Relaxed point defects in Sc2O2S (P63/mmc)

Each is one defect in a periodic cell, named by the atoms that it adds and removes. Nearby atoms may have rearranged, and its site needn't be the most stable one. Unless it was free, the lattice is the bulk crystal's, which may come from another functional.

Cr in place of one Sc atom (CrO36S18Sc35, charge +3, atomic moments summing to 1.9 μB), loosely relaxed in r2SCAN:
90
Lattice="10.5842 0 0 5.2921 9.1662 0 0 0 12.5428" pbc="T T T"
O 5.293 1.026 0.827
O 1.649 1.083 0.846
O 8.934 1.084 0.848
O 10.581 3.943 0.845
O 3.529 4.075 0.819
O 7.055 4.076 0.817
O 5.294 7.127 0.817
O 8.814 7.126 0.824
O 12.355 7.127 0.826
Sc 3.514 2.046 1.33
Sc 7.067 2.049 1.329
Cr 10.592 2.043 1.32
Sc 5.29 5.091 1.325
Sc 8.815 5.077 1.327
Sc 12.349 5.077 1.33
Sc 10.581 8.146 1.326
Sc 7.04 8.151 1.326
Sc 14.128 8.151 1.329
S 3.54 0.018 3.122
S 7.087 0.022 3.121
S 10.607 0.098 3.053
S 8.912 3.033 3.054
S 12.291 3.027 3.053
S 5.311 3.065 3.132
S 3.543 6.128 3.131
S 7.08 6.13 3.129
S 10.602 6.119 3.121
Sc 3.528 2.025 4.943
Sc 7.049 2.024 4.944
Sc 5.289 5.089 4.921
Sc 8.824 5.098 4.944
Sc 12.338 5.097 4.943
Sc 7.063 8.147 4.945
Sc 10.582 8.145 4.946
Sc 14.098 8.147 4.944
Sc 10.582 2.035 4.957
O 1.761 1.02 5.443
O 5.292 1.017 5.448
O 8.824 1.021 5.443
O 3.507 4.062 5.417
O 7.077 4.062 5.418
O 10.584 4.071 5.444
O 8.821 7.13 5.448
O 12.347 7.13 5.448
O 5.292 7.153 5.418
O 3.526 2.037 7.089
O 7.053 2.038 7.09
O 10.581 2.035 7.095
O 5.289 5.09 7.062
O 8.816 5.089 7.089
O 12.348 5.09 7.089
O 7.052 8.146 7.089
O 10.581 8.146 7.093
O 14.112 8.145 7.09
Sc 1.767 1.02 7.606
Sc 5.293 1.018 7.612
Sc 8.819 1.019 7.607
Sc 3.527 4.074 7.592
Sc 7.058 4.074 7.592
Sc 10.586 4.077 7.606
Sc 5.293 7.132 7.592
Sc 8.823 7.132 7.611
Sc 12.347 7.132 7.612
S 5.27 3.039 9.417
S 8.808 3.035 9.423
S 12.319 3.035 9.421
S 7.034 6.094 9.414
S 10.562 6.092 9.41
S 14.091 6.094 9.417
S 8.796 9.15 9.41
S 12.328 9.151 9.41
S 15.856 9.16 9.422
Sc 1.76 1.024 11.214
Sc 5.295 1.015 11.223
Sc 8.832 1.025 11.221
Sc 3.524 4.072 11.214
Sc 7.062 4.072 11.213
Sc 10.586 4.067 11.213
Sc 5.294 7.135 11.213
Sc 8.824 7.131 11.22
Sc 12.347 7.133 11.222
O 3.508 2.016 11.745
O 7.073 2.017 11.744
O 5.289 5.09 11.722
O 8.842 5.085 11.741
O 12.32 5.085 11.745
O 10.582 8.146 11.727
O 7.06 8.171 11.741
O 14.104 8.172 11.744
O 10.588 2.039 11.816

Cr in place of one Sc atom (CrO36S18Sc35, charge +1, atomic moments summing to 1.9 μB), loosely relaxed in r2SCAN:
90
Lattice="10.5842 0 0 5.2921 9.1662 0 0 0 12.5428" pbc="T T T"
O 5.291 1.021 0.826
O 1.669 1.073 0.846
O 8.91 1.071 0.844
O 10.583 3.964 0.846
O 3.53 4.076 0.818
O 7.054 4.074 0.819
O 5.291 7.128 0.819
O 8.816 7.127 0.826
O 12.35 7.128 0.825
Sc 3.52 2.045 1.339
Sc 7.065 2.044 1.34
Sc 5.293 5.093 1.336
Sc 8.819 5.082 1.341
Sc 12.349 5.082 1.34
Sc 10.584 8.149 1.345
Sc 7.046 8.154 1.341
Sc 14.123 8.154 1.34
Cr 10.585 2.039 1.362
S 10.583 0.079 3.045
S 8.887 3.014 3.043
S 12.278 3.013 3.039
S 3.518 0.004 3.13
S 7.062 0.004 3.13
S 5.29 3.055 3.135
S 3.527 6.109 3.135
S 7.054 6.11 3.135
S 10.582 6.102 3.129
Sc 3.534 2.023 4.93
Sc 7.05 2.022 4.93
Sc 10.583 2.036 4.945
Sc 5.292 5.092 4.904
Sc 8.828 5.104 4.928
Sc 12.338 5.104 4.929
Sc 7.07 8.149 4.929
Sc 10.584 8.147 4.926
Sc 14.096 8.149 4.929
O 1.758 1.022 5.44
O 8.825 1.021 5.442
O 3.501 4.059 5.414
O 7.081 4.058 5.414
O 10.584 4.067 5.44
O 8.821 7.13 5.449
O 5.291 7.158 5.414
O 5.292 1.016 5.451
O 12.346 7.129 5.451
O 3.526 2.039 7.086
O 7.057 2.038 7.087
O 10.584 2.037 7.092
O 5.292 5.092 7.056
O 8.818 5.09 7.085
O 12.349 5.09 7.086
O 7.053 8.148 7.085
O 10.583 8.148 7.089
O 14.114 8.148 7.086
Sc 1.764 1.017 7.616
Sc 5.29 1.016 7.623
Sc 8.818 1.017 7.618
Sc 3.526 4.072 7.6
Sc 7.056 4.071 7.601
Sc 10.582 4.076 7.616
Sc 5.291 7.13 7.601
Sc 8.821 7.13 7.621
Sc 12.345 7.129 7.622
S 3.525 0.001 9.409
S 7.059 0.001 9.408
S 10.585 0.013 9.425
S 8.832 3.049 9.426
S 12.337 3.05 9.424
S 5.292 3.056 9.41
S 3.529 6.111 9.41
S 7.056 6.111 9.41
S 10.584 6.108 9.409
Sc 1.757 1.021 11.214
Sc 5.291 1.014 11.212
Sc 8.826 1.021 11.215
Sc 3.526 4.072 11.204
Sc 7.057 4.072 11.205
Sc 10.583 4.065 11.214
Sc 5.291 7.131 11.205
Sc 8.821 7.13 11.212
Sc 12.345 7.13 11.212
O 3.513 2.022 11.743
O 7.071 2.022 11.743
O 5.292 5.093 11.722
O 8.842 5.086 11.744
O 12.327 5.086 11.743
O 10.584 8.147 11.729
O 7.061 8.169 11.743
O 14.106 8.168 11.743
O 10.585 2.036 11.838

Cr in place of one Sc atom (CrO36S18Sc35, charge -1, atomic moments summing to 3.4 μB), loosely relaxed in r2SCAN:
90
Lattice="10.5842 0 0 5.2921 9.1662 0 0 0 12.5428" pbc="T T T"
O 1.744 1.005 0.825
O 5.295 1.019 0.814
O 8.868 1.026 0.837
O 3.534 4.069 0.813
O 7.047 4.068 0.815
O 10.58 4.213 0.779
O 5.291 7.127 0.824
O 8.817 7.143 0.812
O 12.354 7.148 0.813
Sc 3.493 2.03 1.327
Sc 7.093 2.035 1.333
Sc 5.291 5.088 1.343
Sc 8.832 5.093 1.318
Sc 12.333 5.093 1.316
Sc 7.046 8.171 1.337
Sc 10.584 8.154 1.335
Sc 14.128 8.173 1.34
Cr 10.565 1.998 1.649
S 7.058 0 3.136
S 5.288 3.048 3.138
S 12.319 3.043 3.104
S 8.825 3.058 3.13
S 3.523 6.1 3.141
S 7.056 6.101 3.144
S 10.582 6.123 3.147
S 8.818 9.164 3.138
S 5.293 9.099 3.214
Sc 3.527 2.028 4.921
Sc 7.056 2.033 4.924
Sc 10.579 2.019 4.926
Sc 5.289 5.081 4.924
Sc 8.822 5.091 4.921
Sc 12.341 5.092 4.919
Sc 7.048 8.137 4.929
Sc 10.583 8.144 4.924
Sc 14.121 8.136 4.93
O 5.291 1.014 5.448
O 3.512 4.061 5.439
O 7.062 4.066 5.449
O 10.585 4.068 5.45
O 1.769 1.02 5.457
O 8.811 1.017 5.458
O 5.291 7.099 5.478
O 8.822 7.125 5.454
O 12.344 7.125 5.453
O 3.536 2.033 7.084
O 7.047 2.032 7.086
O 10.584 2.031 7.085
O 5.287 5.068 7.087
O 8.819 5.094 7.083
O 12.347 5.095 7.081
O 7.055 8.145 7.088
O 10.584 8.147 7.085
O 14.111 8.145 7.088
Sc 1.765 1.016 7.618
Sc 5.29 1.012 7.614
Sc 8.817 1.017 7.619
Sc 3.521 4.067 7.608
Sc 7.058 4.067 7.611
Sc 10.582 4.07 7.613
Sc 5.29 7.12 7.617
Sc 8.819 7.128 7.613
Sc 12.347 7.128 7.613
S 3.527 0 9.403
S 7.059 0.002 9.403
S 5.293 3.05 9.411
S 1.778 3.064 9.379
S 8.808 3.064 9.382
S 3.534 6.113 9.396
S 7.05 6.111 9.392
S 10.585 6.115 9.402
S 5.293 9.158 9.392
Sc 1.728 1.041 11.23
Sc 5.294 1.017 11.207
Sc 8.868 1.049 11.229
Sc 3.531 4.073 11.197
Sc 7.052 4.07 11.198
Sc 10.584 4.071 11.226
Sc 5.29 7.132 11.203
Sc 8.811 7.135 11.198
Sc 12.358 7.138 11.199
O 10.591 2.069 11.609
O 3.524 2.036 11.72
O 7.069 2.031 11.726
O 5.293 5.096 11.719
O 8.782 5.105 11.695
O 12.383 5.107 11.696
O 7.045 8.143 11.715
O 10.585 8.147 11.716
O 14.123 8.156 11.722

Cr in place of one Sc atom (CrO36S18Sc35, charge -3, atomic moments summing to 3.4 μB), relaxed in r2SCAN:
90
Lattice="10.5842 0 0 5.2921 9.1662 0 0 0 12.5428" pbc="T T T"
O 1.833 0.976 0.799
O 5.293 1.017 0.813
O 8.766 0.99 0.802
O 3.529 4.08 0.819
O 7.053 4.077 0.819
O 10.579 4.129 0.803
O 5.29 7.122 0.819
O 8.818 7.13 0.814
O 12.35 7.129 0.813
Sc 3.506 2.029 1.33
Sc 7.08 2.03 1.332
Sc 5.291 5.092 1.345
Sc 8.84 5.076 1.332
Sc 12.322 5.074 1.329
Sc 10.584 8.147 1.331
Sc 7.051 8.17 1.33
Sc 14.115 8.174 1.329
Cr 10.574 2.02 1.542
S 5.29 3.055 3.14
S 7.054 6.112 3.141
S 10.582 6.119 3.139
S 14.111 6.112 3.139
S 8.827 9.161 3.138
S 12.341 9.162 3.136
S 1.778 3.06 3.165
S 8.79 3.07 3.178
S 5.29 9.152 3.164
Sc 3.527 2.047 4.928
Sc 7.055 2.048 4.929
Sc 10.584 2.035 4.895
Sc 5.291 5.088 4.939
Sc 8.818 5.088 4.929
Sc 12.348 5.087 4.927
Sc 7.043 8.149 4.927
Sc 10.584 8.143 4.932
Sc 14.124 8.149 4.93
O 5.292 1.009 5.448
O 12.353 7.134 5.45
O 1.777 1.016 5.452
O 8.806 1.018 5.453
O 3.532 4.086 5.465
O 7.048 4.084 5.471
O 10.584 4.076 5.453
O 5.291 7.108 5.465
O 8.815 7.136 5.45
O 3.521 2.031 7.091
O 7.063 2.031 7.094
O 10.581 2.052 7.084
O 5.287 5.106 7.107
O 8.808 5.087 7.094
O 12.359 5.089 7.092
O 7.067 8.14 7.093
O 14.099 8.139 7.094
O 10.581 8.163 7.093
Sc 1.755 1.018 7.602
Sc 5.293 1.026 7.603
Sc 8.83 1.018 7.604
Sc 3.532 4.071 7.612
Sc 7.05 4.071 7.613
Sc 10.584 4.079 7.605
Sc 5.293 7.138 7.611
Sc 8.826 7.127 7.604
Sc 12.341 7.127 7.603
S 3.53 0 9.407
S 7.056 0 9.407
S 1.774 3.06 9.391
S 5.293 3.056 9.403
S 8.812 3.061 9.392
S 3.529 6.113 9.404
S 7.056 6.111 9.402
S 10.585 6.114 9.406
S 5.293 9.157 9.389
Sc 1.744 1.026 11.229
Sc 5.294 1.025 11.204
Sc 8.845 1.027 11.227
Sc 3.532 4.072 11.204
Sc 7.051 4.073 11.204
Sc 10.585 4.051 11.229
Sc 5.292 7.13 11.202
Sc 8.821 7.123 11.204
Sc 12.347 7.125 11.204
O 10.584 2.04 11.621
O 3.534 2.049 11.705
O 7.055 2.049 11.705
O 5.289 5.099 11.721
O 8.797 5.086 11.706
O 12.371 5.089 11.706
O 7.054 8.124 11.704
O 14.115 8.127 11.705
O 10.58 8.155 11.717

Cr in place of one Sc atom (CrO36S18Sc35, charge -2, atomic moments summing to 4.2 μB), loosely relaxed in r2SCAN:
90
Lattice="10.5842 0 0 5.2921 9.1662 0 0 0 12.5428" pbc="T T T"
O 1.832 0.974 0.795
O 5.292 1.019 0.81
O 8.774 0.993 0.8
O 3.532 4.077 0.816
O 7.049 4.075 0.816
O 10.578 4.144 0.797
O 5.289 7.124 0.815
O 8.822 7.129 0.81
O 12.348 7.128 0.81
Sc 3.504 2.027 1.326
Sc 7.081 2.029 1.329
Sc 5.292 5.093 1.342
Sc 8.837 5.077 1.33
Sc 12.326 5.075 1.326
Sc 10.585 8.148 1.33
Sc 7.052 8.17 1.329
Sc 14.117 8.175 1.328
Cr 10.562 2.022 1.551
S 5.289 3.056 3.142
S 3.526 6.108 3.142
S 7.053 6.11 3.145
S 10.583 6.118 3.142
S 8.827 9.162 3.142
S 12.342 9.163 3.139
S 1.772 3.058 3.162
S 8.793 3.07 3.18
S 5.291 9.144 3.172
Sc 3.524 2.045 4.925
Sc 7.059 2.047 4.928
Sc 10.585 2.039 4.894
Sc 5.293 5.093 4.937
Sc 8.815 5.086 4.926
Sc 12.351 5.085 4.925
Sc 7.048 8.147 4.926
Sc 10.585 8.148 4.93
Sc 14.121 8.147 4.927
O 1.773 1.012 5.461
O 5.291 1.015 5.458
O 8.811 1.013 5.462
O 3.538 4.081 5.47
O 7.041 4.08 5.477
O 10.583 4.085 5.462
O 5.288 7.115 5.475
O 8.822 7.132 5.459
O 12.347 7.13 5.457
O 3.533 2.036 7.093
O 7.053 2.039 7.095
O 10.582 2.038 7.084
O 5.287 5.093 7.107
O 8.818 5.093 7.095
O 12.351 5.097 7.093
O 7.057 8.147 7.094
O 10.582 8.148 7.094
O 14.11 8.144 7.095
Sc 1.76 1.021 7.61
Sc 5.292 1.018 7.611
Sc 8.822 1.019 7.611
Sc 3.525 4.072 7.617
Sc 7.054 4.075 7.62
Sc 10.584 4.071 7.612
Sc 5.292 7.13 7.619
Sc 8.819 7.128 7.611
Sc 12.346 7.13 7.611
S 7.056 0 9.404
S 1.774 3.061 9.384
S 5.292 3.056 9.399
S 8.812 3.061 9.385
S 3.528 6.111 9.398
S 7.056 6.11 9.397
S 10.584 6.113 9.403
S 5.293 9.156 9.385
S 8.822 9.165 9.402
Sc 1.746 1.029 11.227
Sc 5.295 1.02 11.202
Sc 8.842 1.03 11.224
Sc 10.585 4.049 11.227
Sc 3.528 4.073 11.2
Sc 7.053 4.075 11.201
Sc 5.292 7.127 11.2
Sc 8.816 7.124 11.202
Sc 12.35 7.128 11.202
O 10.586 2.036 11.615
O 3.542 2.053 11.698
O 7.05 2.055 11.701
O 5.289 5.093 11.715
O 8.799 5.09 11.7
O 12.369 5.095 11.699
O 7.048 8.128 11.699
O 10.581 8.148 11.713
O 14.123 8.131 11.702

Cr in place of one Sc atom (CrO76S38Sc75, atomic moments summing to 2.7 μB), relaxed in r2SCAN:
190
Lattice="-3.5281 -6.1108 12.5428 -12.3483 -9.1662 0 1.764 -15.277 0" pbc="T T T"
O -8.942 -23.353 0.842
O -10.584 -20.508 0.842
O -7.067 -20.376 0.82
O -8.829 -17.332 0.819
O -5.294 -17.316 0.821
O -1.751 -17.298 0.819
O -10.585 -14.255 0.821
O -7.056 -14.258 0.821
O -3.508 -14.257 0.819
O 0.121 -14.189 0.841
O -12.347 -11.188 0.82
O -8.832 -11.185 0.819
O -5.29 -11.203 0.821
O -1.754 -11.21 0.82
O 0.006 -8.166 0.819
O -7.075 -8.144 0.819
O -3.529 -8.149 0.821
O -5.293 -5.09 0.821
O -1.761 -5.091 0.821
Sc -8.848 -19.392 1.324
Sc -5.3 -19.356 1.341
Sc -10.587 -16.3 1.338
Sc -7.065 -16.304 1.339
Sc -3.523 -16.294 1.339
Sc 0.022 -16.25 1.324
Sc -8.822 -13.228 1.339
Sc -5.281 -13.243 1.339
Sc -1.715 -13.245 1.324
Sc -7.06 -10.18 1.338
Sc -3.521 -10.188 1.341
Sc 0.027 -10.226 1.324
Sc -10.605 -10.138 1.324
Sc -8.869 -7.133 1.324
Sc -5.301 -7.129 1.339
Sc -1.759 -7.136 1.339
Sc -3.524 -4.064 1.34
Sc 0 -4.063 1.341
Cr -10.582 -22.405 1.711
S -10.584 -24.399 3.123
S -8.859 -21.41 3.123
S -5.31 -21.393 3.132
S -10.584 -18.349 3.128
S -7.069 -18.346 3.132
S -3.529 -18.332 3.131
S -12.346 -15.277 3.131
S -8.821 -15.278 3.131
S -5.291 -15.278 3.132
S -1.75 -15.268 3.128
S -10.588 -12.205 3.133
S -7.055 -12.22 3.132
S -3.511 -12.224 3.133
S 0.038 -12.242 3.122
S -8.835 -9.159 3.128
S -5.293 -9.168 3.132
S -1.752 -9.179 3.132
S -3.528 -6.111 3.131
S -1.759 -3.039 3.132
Sc -7.055 -22.42 4.935
Sc -5.302 -19.358 4.921
Sc -12.34 -19.342 4.937
Sc -8.827 -19.344 4.937
Sc -10.582 -16.291 4.925
Sc -7.056 -16.296 4.925
Sc -3.532 -16.296 4.925
Sc -0.011 -16.291 4.935
Sc -12.347 -13.233 4.921
Sc -8.819 -13.24 4.926
Sc -5.291 -13.24 4.926
Sc -1.769 -13.246 4.935
Sc -10.574 -10.184 4.937
Sc -7.051 -10.189 4.928
Sc -3.52 -10.188 4.923
Sc -5.294 -7.132 4.923
Sc -1.763 -7.13 4.923
Sc -3.529 -4.076 4.925
Sc -10.586 -22.407 4.991
O -7.078 -20.384 5.438
O -3.533 -20.371 5.444
O -12.34 -17.314 5.448
O -8.821 -17.316 5.45
O -5.294 -17.318 5.444
O -1.766 -17.31 5.447
O -10.582 -14.257 5.445
O -7.055 -14.259 5.448
O -3.526 -14.257 5.449
O -12.349 -11.181 5.438
O -5.287 -11.204 5.448
O -1.744 -11.21 5.44
O -7.062 -8.155 5.448
O -3.526 -8.151 5.444
O -1.761 -5.091 5.444
O -12.349 -23.419 5.463
O -8.825 -23.426 5.464
O -10.584 -20.371 5.466
O -8.818 -11.201 5.451
O -12.352 -25.456 7.085
O -10.585 -22.407 7.113
O -7.056 -22.413 7.091
O -5.308 -19.36 7.075
O -1.767 -19.352 7.078
O -12.346 -19.345 7.095
O -8.82 -19.347 7.095
O -10.58 -16.293 7.087
O -7.058 -16.295 7.088
O -3.534 -16.291 7.081
O -12.343 -13.231 7.074
O -8.819 -13.24 7.089
O -5.293 -13.24 7.089
O -1.769 -13.237 7.092
O -10.579 -10.187 7.094
O -7.051 -10.19 7.091
O -3.518 -10.191 7.084
O -5.296 -7.136 7.078
O -1.758 -7.131 7.078
Sc -10.588 -26.477 7.609
Sc -12.359 -23.426 7.629
Sc -8.814 -23.43 7.63
Sc -10.583 -20.361 7.631
Sc -7.057 -20.375 7.614
Sc -3.532 -20.372 7.608
Sc -12.346 -17.306 7.615
Sc -8.819 -17.311 7.617
Sc -5.293 -17.319 7.607
Sc -1.769 -17.315 7.613
Sc -14.112 -14.256 7.607
Sc -10.586 -14.257 7.611
Sc -7.057 -14.26 7.613
Sc -3.53 -14.26 7.616
Sc -8.816 -11.206 7.618
Sc -5.286 -11.205 7.614
Sc -1.76 -11.202 7.616
Sc -7.053 -8.15 7.616
Sc -3.525 -8.146 7.606
S -12.329 -27.487 9.372
S -10.588 -24.446 9.413
S -12.35 -21.385 9.412
S -8.819 -21.389 9.412
S -5.293 -21.389 9.4
S -14.111 -18.328 9.411
S -10.583 -18.33 9.412
S -7.054 -18.335 9.411
S -3.55 -18.323 9.369
S -12.348 -15.273 9.397
S -8.819 -15.276 9.409
S -5.292 -15.278 9.411
S -1.767 -15.277 9.403
S -10.586 -12.223 9.411
S -7.054 -12.222 9.412
S -3.528 -12.22 9.411
S -8.819 -9.169 9.412
S -5.29 -9.165 9.409
S -3.528 -6.132 9.369
Sc -14.113 -26.533 11.198
Sc -10.594 -26.488 11.202
Sc -12.356 -23.436 11.208
Sc -8.823 -23.429 11.208
Sc -5.286 -23.414 11.205
Sc -14.113 -20.362 11.205
Sc -10.585 -20.369 11.21
Sc -7.044 -20.371 11.205
Sc -3.483 -20.343 11.197
Sc -12.354 -17.3 11.204
Sc -8.816 -17.315 11.204
Sc -5.283 -17.32 11.201
Sc -10.595 -14.257 11.203
Sc -7.055 -14.259 11.205
Sc -3.523 -14.268 11.206
Sc -14.159 -14.23 11.196
Sc -8.82 -11.203 11.207
Sc -5.29 -11.2 11.206
Sc -3.528 -8.133 11.2
O -1.765 -19.35 11.53
O -12.369 -25.478 11.728
O -8.829 -25.468 11.726
O -14.114 -22.403 11.724
O -10.592 -22.41 11.726
O -7.058 -22.409 11.724
O -3.525 -22.38 11.727
O -8.814 -19.355 11.727
O -5.269 -19.361 11.728
O -12.348 -19.341 11.726
O -14.115 -16.267 11.727
O -10.582 -16.295 11.723
O -7.048 -16.3 11.726
O -3.508 -16.312 11.728
O -12.373 -13.251 11.728
O -8.825 -13.243 11.727
O -5.287 -13.242 11.727
O -7.056 -10.178 11.727
O -3.529 -10.172 11.726
